Relaxed surfaces of InAgCs2Cl6 (Fm-3m)

Miller indices refer to the conventional cell with roughly a = 10.4 Å. A slab's termination, or an adsorbate's site, needn't be the most stable one. Unless it was free, the lattice is the bulk crystal's, which may come from another functional.

A (100) slab (3 Ag, 18 Cl, 6 Cs and 3 In atoms), relaxed in r2SCAN+rVV10:
30
Lattice="7.37 0 0 0 7.37 0 0 0 32.0142" pbc="T T F"
Cl 3.685 3.685 8.205
Cs 3.685 0 8.483
In 3.685 3.685 10.668
Cl 1.886 1.858 10.752
Cl 5.484 1.858 10.752
Cl 1.886 5.512 10.752
Cl 5.484 5.512 10.752
Ag 0 0 10.88
Cl 3.685 3.685 13.21
Cs 0 3.685 13.329
Cs 3.685 0 13.401
Cl 0 0 13.513
In 0 0 16.007
Cl 1.792 1.799 16.007
Cl 5.578 1.799 16.007
Ag 3.685 3.685 16.007
Cl 1.792 5.571 16.007
Cl 5.578 5.571 16.007
Cl 0 0 18.501
Cs 3.685 0 18.613
Cs 0 3.685 18.685
Cl 3.685 3.685 18.804
Ag 0 0 21.134
Cl 1.886 1.858 21.262
Cl 5.484 1.858 21.262
In 3.685 3.685 21.346
Cl 1.886 5.512 21.262
Cl 5.484 5.512 21.262
Cs 3.685 0 23.531
Cl 3.685 3.685 23.81

A (100) slab (3 Ag, 18 Cl, 6 Cs and 3 In atoms), relaxed in r2SCAN+rVV10 with the first 10 atoms held:
30
Lattice="7.37 0 0 0 7.37 0 0 0 29.4878" pbc="T T F"
Ag 0 0 13.401
Cl 1.899 1.899 13.401
Cl 5.471 1.899 13.401
In 3.685 3.685 13.401
Cl 1.899 5.471 13.401
Cl 5.471 5.471 13.401
Cl 3.685 3.685 15.928
Cs 3.685 0 16.007
Cs 0 3.685 16.007
Cl 0 0 16.086
Cl 1.753 1.753 8.052
Cl 5.617 1.753 8.052
Cl 1.753 5.617 8.052
Cl 5.617 5.617 8.052
Ag 3.685 3.685 8.201
In 0 0 8.309
Cs 3.685 0 10.688
Cs 0 3.685 10.688
Cl 0 0 10.773
Cl 3.685 3.685 10.854
In 0 0 18.614
Cl 1.784 1.784 18.575
Cl 5.586 1.784 18.575
Cl 1.784 5.586 18.575
Cl 5.586 5.586 18.575
Ag 3.685 3.685 18.856
Cs 3.685 0 20.968
Cs 0 3.685 20.968
Cl 0 0 21.152
Cl 3.685 3.685 21.433

A (100) slab (4 Ag, 24 Cl, 8 Cs and 4 In atoms), relaxed in r2SCAN+rVV10 with the first 10 atoms held:
40
Lattice="7.37 0 0 0 7.37 0 0 0 34.6992" pbc="T T F"
Cl 3.685 3.685 15.928
Cs 3.685 0 16.007
Cs 0 3.685 16.007
Cl 0 0 16.086
In 0 0 18.613
Cl 1.786 1.786 18.613
Cl 5.584 1.786 18.613
Ag 3.685 3.685 18.613
Cl 1.786 5.584 18.613
Cl 5.584 5.584 18.613
Cl 1.752 1.752 8.065
Cl 5.619 1.752 8.065
Cl 1.752 5.619 8.065
Cl 5.619 5.619 8.065
Ag 3.685 3.685 8.199
In 0 0 8.336
Cs 3.685 0 10.682
Cs 0 3.685 10.682
Cl 0 0 10.803
Cl 3.685 3.685 10.844
Cl 1.903 1.903 13.378
Cl 5.467 1.903 13.378
In 3.685 3.685 13.391
Cl 1.903 5.467 13.378
Cl 5.467 5.467 13.378
Ag 0 0 13.463
Cl 0 0 21.153
Cs 3.685 0 21.155
Cs 0 3.685 21.155
Cl 3.685 3.685 21.268
Cl 1.902 1.902 23.749
Cl 5.468 1.902 23.749
Cl 1.902 5.468 23.749
Cl 5.468 5.468 23.749
In 3.685 3.685 23.799
Ag 0 0 24.05
Cs 3.685 0 26.143
Cs 0 3.685 26.143
Cl 3.685 3.685 26.337
Cl 0 0 26.62
